Relaxed surfaces of MnTi4S8 (P-3m1)

Miller indices refer to the conventional cell with roughly a = 3.4 Å, c = 23.7 Å. A slab's termination, or an adsorbate's site, needn't be the most stable one. Unless it was free, the lattice is the bulk crystal's, which may come from another functional.

A (0001) slab with N added as an adsorbate (4 Mn, 1 N, 32 S and 16 Ti atoms, net moment 12.5 μB), relaxed in r2SCAN with the first 28 atoms held:
53
Lattice="6.8979 0 0 -3.449 5.9738 0 0 0 34.8939" pbc="T T F"
S 1.724 0.996 6.069
S 5.173 0.996 6.069
S 0 3.983 6.069
S 3.449 3.983 6.069
Ti 0 0 7.403
Ti 3.449 0 7.403
Ti -1.724 2.987 7.403
Ti 1.724 2.987 7.403
S 0 1.991 8.963
S 3.449 1.991 8.963
S -1.724 4.978 8.963
S 1.724 4.978 8.963
Mn 0 0 10.492
Mn 3.449 0 10.492
Mn -1.724 2.987 10.492
Mn 1.724 2.987 10.492
S 1.724 0.996 12.005
S 5.173 0.996 12.005
S 0 3.983 12.005
S 3.449 3.983 12.005
Ti 0 0 13.559
Ti 3.449 0 13.559
Ti -1.724 2.987 13.559
Ti 1.724 2.987 13.559
S 0 1.991 14.884
S 3.449 1.991 14.884
S -1.724 4.978 14.884
S 1.724 4.978 14.884
S 1.688 0.989 18.016
S 5.14 0.987 18.013
S -0.034 3.974 18.015
S 3.411 3.974 18.016
Ti 1.692 2.978 19.42
Ti 5.138 2.977 19.415
Ti -0.038 5.964 19.415
Ti 3.413 5.965 19.425
S -0.038 1.984 20.802
S 3.415 1.982 20.799
S -1.758 4.969 20.793
S 1.687 4.97 20.802
S 1.678 0.898 23.864
S 3.477 4.016 23.863
S 5.118 0.99 24.025
S -0.155 4.035 24.028
Ti 1.687 2.971 25.085
Ti 3.417 5.955 25.302
Ti 3.427 0.101 25.554
Ti 5.043 2.899 25.553
N 3.186 2.106 26.086
S 0.114 1.977 26.684
S 1.761 4.83 26.684
S -1.779 4.972 26.807
S 3.963 1.657 27.465

A (0001) slab (4 Mn, 32 S and 16 Ti atoms, net moment 12.4 μB), relaxed in r2SCAN with the first 28 atoms held:
52
Lattice="6.8979 0 0 -3.449 5.9738 0 0 0 34.8939" pbc="T T F"
S 1.724 0.996 6.069
S 5.173 0.996 6.069
S 0 3.983 6.069
S 3.449 3.983 6.069
Ti 0 0 7.403
Ti 3.449 0 7.403
Ti -1.724 2.987 7.403
Ti 1.724 2.987 7.403
S 0 1.991 8.963
S 3.449 1.991 8.963
S -1.724 4.978 8.963
S 1.724 4.978 8.963
Mn 0 0 10.492
Mn 3.449 0 10.492
Mn -1.724 2.987 10.492
Mn 1.724 2.987 10.492
S 1.724 0.996 12.005
S 5.173 0.996 12.005
S 0 3.983 12.005
S 3.449 3.983 12.005
Ti 0 0 13.559
Ti 3.449 0 13.559
Ti -1.724 2.987 13.559
Ti 1.724 2.987 13.559
S 0 1.991 14.884
S 3.449 1.991 14.884
S -1.724 4.978 14.884
S 1.724 4.978 14.884
S 1.721 0.983 18.03
S 5.186 0.983 18.026
S -0.01 3.982 18.025
S 3.443 3.954 18.026
Ti 6.873 0.04 19.426
Ti 1.78 2.968 19.425
Ti 5.165 2.973 19.426
Ti -0.022 5.902 19.427
S -0.009 1.966 20.818
S 3.443 1.993 20.818
S -1.713 4.962 20.817
S 1.721 4.965 20.814
S 1.725 0.963 23.974
S 5.164 0.987 23.971
S 0.022 3.96 23.972
S 3.459 3.967 23.977
Ti 5.15 2.919 25.366
Ti 1.676 3.01 25.37
Ti -3.376 5.93 25.368
Ti 0.019 5.972 25.367
S 0.01 1.976 26.759
S 3.476 1.962 26.765
S 1.724 4.947 26.762
S -1.727 4.968 26.764

A (0001) slab with OH added as an adsorbate (1 H, 3 Mn, 1 O, 24 S and 12 Ti atoms, net moment 2.9 μB), relaxed in RPBE with the first 30 atoms held:
41
Lattice="0 5.9738 0 -5.1734 2.9869 0 0 0 34.9035" pbc="T T F"
S -3.449 1.991 4.196
S 0 1.991 4.196
S -1.724 4.978 4.196
Ti 0 0 5.618
Ti -1.724 2.987 5.618
Ti -3.449 5.974 5.618
S -1.724 0.996 7.04
S -3.449 3.983 7.04
S 0 3.983 7.04
S -3.449 1.991 11.828
S 0 1.991 11.828
S -1.724 4.978 11.828
Ti 0 0 13.229
Ti -1.724 2.987 13.229
Ti -3.449 5.974 13.229
S -1.724 0.996 14.637
S -3.449 3.983 14.637
S 0 3.983 14.637
S -3.449 1.991 17.557
S 0 1.991 17.557
S -1.724 4.978 17.557
Ti 0 0 18.918
Ti -1.724 2.987 18.918
Ti -3.449 5.974 18.918
S -1.724 0.996 20.459
S -3.449 3.983 20.459
S 0 3.983 20.459
Mn 0 0 21.93
Mn -1.724 2.987 21.93
Mn -3.449 5.974 21.93
S -3.462 1.999 23.426
S -5.168 4.962 23.425
S -1.713 4.987 23.423
Ti -1.725 2.982 24.866
Ti -3.449 5.977 24.888
S -1.838 1.071 26.403
S -0.002 3.847 26.402
S -3.287 4.071 26.439
Ti -5.151 2.996 27.223
O -5.159 2.994 29.049
H -0.615 5.551 29.648

A (0001) slab with N added as an adsorbate (3 Mn, 1 N, 24 S and 12 Ti atoms, net moment 3.9 μB), relaxed in RPBE with the first 30 atoms held:
40
Lattice="0 5.9738 0 -5.1734 2.9869 0 0 0 34.9035" pbc="T T F"
S -3.449 1.991 4.196
S 0 1.991 4.196
S -1.724 4.978 4.196
Ti 0 0 5.618
Ti -1.724 2.987 5.618
Ti -3.449 5.974 5.618
S -1.724 0.996 7.04
S -3.449 3.983 7.04
S 0 3.983 7.04
S -3.449 1.991 11.828
S 0 1.991 11.828
S -1.724 4.978 11.828
Ti 0 0 13.229
Ti -1.724 2.987 13.229
Ti -3.449 5.974 13.229
S -1.724 0.996 14.637
S -3.449 3.983 14.637
S 0 3.983 14.637
S -3.449 1.991 17.557
S 0 1.991 17.557
S -1.724 4.978 17.557
Ti 0 0 18.918
Ti -1.724 2.987 18.918
Ti -3.449 5.974 18.918
S -1.724 0.996 20.459
S -3.449 3.983 20.459
S 0 3.983 20.459
Mn 0 0 21.93
Mn -1.724 2.987 21.93
Mn -3.449 5.974 21.93
S -3.4 1.983 23.495
S 0 2.015 23.496
S -1.773 4.969 23.495
Ti 0 0.117 25.045
Ti -1.492 2.949 25.31
Ti -3.682 5.936 25.31
N 0 4.237 25.756
S -3.403 3.808 26.467
S -1.771 6.795 26.467
S 0 3.382 27.229

A (0001) slab with N added as an adsorbate (3 Mn, 1 N, 24 S and 12 Ti atoms, net moment 11.3 μB), relaxed in RPBE with the first 30 atoms held:
40
Lattice="0 5.9738 0 -5.1734 2.9869 0 0 0 34.9035" pbc="T T F"
S -3.449 1.991 4.196
S 0 1.991 4.196
S -1.724 4.978 4.196
Ti 0 0 5.618
Ti -1.724 2.987 5.618
Ti -3.449 5.974 5.618
S -1.724 0.996 7.04
S -3.449 3.983 7.04
S 0 3.983 7.04
S -3.449 1.991 11.828
S 0 1.991 11.828
S -1.724 4.978 11.828
Ti 0 0 13.229
Ti -1.724 2.987 13.229
Ti -3.449 5.974 13.229
S -1.724 0.996 14.637
S -3.449 3.983 14.637
S 0 3.983 14.637
S -3.449 1.991 17.557
S 0 1.991 17.557
S -1.724 4.978 17.557
Ti 0 0 18.918
Ti -1.724 2.987 18.918
Ti -3.449 5.974 18.918
S -1.724 0.996 20.459
S -3.449 3.983 20.459
S 0 3.983 20.459
Mn 0 0 21.93
Mn -1.724 2.987 21.93
Mn -3.449 5.974 21.93
S -3.449 1.991 23.091
S 0 1.991 24.04
S -1.724 4.978 24.04
N -3.449 1.991 24.817
Ti -5.068 2.926 25.661
Ti -1.83 2.926 25.661
Ti -3.449 6.096 25.661
S -1.672 0.965 27.058
S -3.449 4.043 27.058
S -0.052 3.952 27.058

A (0001) slab (1 Mn, 8 S and 4 Ti atoms, net moment 3.1 μB), relaxed in r2SCAN+rVV10 with the first 6 atoms held:
13
Lattice="3.449 0 0 -1.7245 2.9869 0 0 0 34.9029" pbc="T T F"
S 0 1.991 13.056
Ti 0 0 14.444
S 1.724 0.996 15.839
S 0 1.991 18.76
Ti 0 0 20.088
S 1.724 0.996 21.643
S 0 1.991 7.343
Ti 0 0 8.735
S 1.724 0.996 10.125
Mn 0 0 23.158
S 0 1.991 24.669
Ti 0 0 26.223
S 1.724 0.996 27.557

A (10-12) slab (4 Mn, 32 S and 16 Ti atoms, net moment 12.2 μB), relaxed in r2SCAN+rVV10:
52
Lattice="3.449 0 0 0 23.8827 0 0 0 26.0608" pbc="T T F"
S 0 8.929 7.133
S 1.724 21.143 7.201
Ti 0 19.549 8.11
Ti 1.724 7.806 8.183
S 1.724 17.905 8.409
S 1.724 2.625 8.465
Mn 0 22.312 8.517
S 0 6.07 8.637
S 0 14.549 8.552
Ti 0 1.556 9.532
Ti 1.724 13.402 9.582
S 1.724 23.585 9.893
S 0 11.672 10.029
S 1.724 8.549 10.345
S 0 20.459 10.275
Ti 1.724 18.68 10.672
Ti 0 6.838 10.877
S 0 17.205 11.435
S 1.724 5.298 11.513
Mn 1.724 21.714 11.58
S 0 2.288 11.712
S 1.724 14.127 11.751
Ti 1.724 0.697 12.307
Ti 0 12.412 12.278
S 1.724 10.873 12.915
S 0 22.856 12.934
S 0 7.78 13.145
S 1.724 19.68 13.127
Ti 1.724 6.241 13.782
Ti 0 17.956 13.754
S 0 4.526 14.309
S 1.724 16.365 14.349
S 0 13.355 14.548
Mn 0 20.822 14.481
S 1.724 1.448 14.625
Ti 1.724 11.815 15.184
Ti 0 23.856 15.389
S 0 10.104 15.715
S 1.724 22.077 15.786
S 1.724 6.981 16.032
S 0 18.951 16.168
Ti 0 5.251 16.478
Ti 1.724 17.097 16.529
S 1.724 12.583 17.423
S 1.724 4.104 17.509
Mn 1.724 20.223 17.544
S 0 16.028 17.596
S 0 0.748 17.652
Ti 0 10.847 17.878
Ti 1.724 22.987 17.951
S 1.724 9.724 18.928
S 0 21.393 18.86

A (01-13) slab (5 Mn, 40 S and 20 Ti atoms, net moment 15.4 μB), relaxed in r2SCAN+rVV10:
65
Lattice="3.449 0 0 -1.7245 24.799 0 0 0 30.8743" pbc="T T F"
S 0 4.246 7.263
S 1.724 10.675 8.108
Ti 1.724 4.049 8.759
S 0 17.042 8.795
S 1.724 23.998 9.372
Ti 0 10.458 9.626
Mn 1.724 0.907 9.746
S 0 2.749 10.126
S 1.724 5.923 10.075
Ti 1.724 16.826 10.315
S 0 12.355 10.919
S 1.724 9.354 11.03
Ti 0 23.249 11.045
Ti 0 4.97 11.512
S 1.724 18.74 11.583
S 0 15.744 11.733
S 1.724 0.455 12.259
S 1.724 22.119 12.259
Ti 1.724 11.317 12.377
Mn 0 2.208 12.594
S 0 6.974 12.907
S 1.724 3.94 13.011
Ti 0 17.716 13.055
Ti 1.724 24.09 13.639
S 1.724 13.36 13.679
S 0 10.392 13.78
Ti 1.724 6.127 14.308
S 0 19.782 14.335
S 1.724 16.811 14.462
S 0 1.468 15.047
Ti 0 12.423 15.103
S 0 23.262 15.113
Mn 1.724 3.238 15.437
S 0 5.008 15.827
S 1.724 8.013 15.762
Ti 1.724 18.852 15.772
S 0 14.464 16.412
S 1.724 11.492 16.539
Ti 1.724 0.349 16.566
S 1.724 20.883 17.095
Ti 0 7.185 17.235
S 0 17.915 17.195
Ti 1.724 13.559 17.819
S 1.724 2.535 17.863
S 1.724 24.3 17.967
Mn 0 4.268 18.28
Ti 0 19.958 18.497
S 1.724 6.02 18.616
S 0 9.155 18.616
S 1.724 15.531 19.141
S 0 12.534 19.292
Ti 0 1.505 19.363
Ti 1.724 8.025 19.829
S 0 21.92 19.844
S 1.724 18.919 19.955
Ti 0 14.448 20.56
S 0 3.726 20.748
S 1.724 0.552 20.8
Mn 1.724 5.568 21.128
Ti 1.724 20.816 21.248
S 0 7.277 21.503
Ti 1.724 2.427 22.116
S 1.724 14.232 22.08
S 0 20.6 22.766
S 0 2.23 23.611

A (01-12) slab (4 Mn, 32 S and 16 Ti atoms, net moment 12.1 μB), relaxed in r2SCAN+rVV10:
52
Lattice="3.449 0 0 0 23.8827 0 0 0 27.5032" pbc="T T F"
S 1.724 3.46 7.218
S 0 15.157 7.229
Ti 0 3.107 8.685
Ti 1.724 14.77 8.712
S 1.724 22.141 8.674
S 0 9.77 8.869
Mn 0 23.792 9.279
S 1.724 1.67 9.906
S 0 13.534 10.007
S 0 4.817 10.232
S 1.724 16.535 10.179
Ti 0 21.17 10.223
Ti 1.724 9.331 10.342
S 1.724 19.876 11.277
Ti 1.724 3.703 11.527
Ti 0 15.343 11.527
S 0 8.064 11.605
S 0 22.988 11.711
S 1.724 11.05 11.85
Mn 1.724 0.826 12.271
S 0 2.479 12.904
S 1.724 14.336 12.852
Ti 1.724 21.62 12.915
S 0 17.302 13.01
S 1.724 5.452 13.225
Ti 0 9.837 13.171
Ti 1.724 16.287 14.333
S 0 20.672 14.278
S 1.724 8.822 14.493
Ti 0 4.504 14.588
S 1.724 23.645 14.599
S 0 11.788 14.651
Mn 0 1.416 15.233
S 0 15.074 15.653
S 1.724 3.136 15.792
S 1.724 18.06 15.899
Ti 1.724 10.781 15.976
Ti 0 22.421 15.976
S 0 6.248 16.226
Ti 0 16.793 17.161
Ti 1.724 4.954 17.28
S 0 9.589 17.324
S 1.724 21.307 17.271
S 1.724 12.59 17.496
S 0 0.572 17.598
Mn 1.724 2.332 18.224
S 1.724 16.354 18.634
S 0 3.983 18.829
Ti 0 11.354 18.791
Ti 1.724 23.017 18.818
S 1.724 10.967 20.274
S 0 22.664 20.285

A (0001) slab (1 Mn, 8 S and 4 Ti atoms, net moment 3.1 μB), relaxed in r2SCAN+rVV10:
13
Lattice="3.449 0 0 -1.7245 2.9869 0 0 0 34.8998" pbc="T T F"
S 0 1.991 7.35
Ti 0 0 8.738
S 1.724 0.996 10.133
S 0 1.991 13.053
Ti 0 0 14.382
S 1.724 0.996 15.937
Mn 0 0 17.45
S 0 1.991 18.963
Ti 0 0 20.518
S 1.724 0.996 21.847
S 0 1.991 24.767
Ti 0 0 26.162
S 1.724 0.996 27.55

A (10-10) slab (4 Mn, 32 S and 16 Ti atoms, net moment 12.2 μB), relaxed in r2SCAN+rVV10:
52
Lattice="3.449 0 0 0 23.1236 0 0 0 25.6519" pbc="T T F"
S 0 3.934 7.103
S 0 9.759 7.214
S 0 15.455 7.182
S 0 21.587 7.2
Mn 1.724 23.04 8.189
Ti 1.724 3.184 8.416
Ti 1.724 8.918 8.5
Ti 1.724 14.622 8.479
Ti 1.724 20.262 8.467
S 0 1.478 9.222
S 0 18.749 9.169
S 0 7.347 9.359
S 0 13.066 9.356
S 1.724 4.436 10.344
S 1.724 21.668 10.348
S 1.724 10.155 10.423
S 1.724 15.884 10.388
Ti 0 20.049 11.177
Mn 0 0.074 11.311
Ti 0 3.036 11.309
Ti 0 14.362 11.335
Ti 0 8.625 11.356
S 1.724 1.517 12.341
S 1.724 13.029 12.334
S 1.724 18.799 12.278
S 1.724 7.285 12.353
S 0 10.095 13.318
S 0 15.838 13.299
S 0 21.607 13.311
S 0 4.324 13.374
Ti 1.724 8.761 14.316
Ti 1.724 14.499 14.296
Ti 1.724 20.087 14.343
Mn 1.724 23.049 14.341
Ti 1.724 3.075 14.475
S 0 12.969 15.229
S 0 1.456 15.304
S 0 7.239 15.264
S 0 18.687 15.307
S 1.724 10.057 16.296
S 1.724 15.777 16.293
S 1.724 21.646 16.43
S 1.724 4.375 16.483
Ti 0 2.862 17.185
Ti 0 8.502 17.173
Ti 0 14.205 17.152
Ti 0 19.94 17.236
Mn 0 0.083 17.463
S 1.724 13.365 18.438
S 1.724 1.537 18.451
S 1.724 7.669 18.47
S 1.724 19.19 18.549
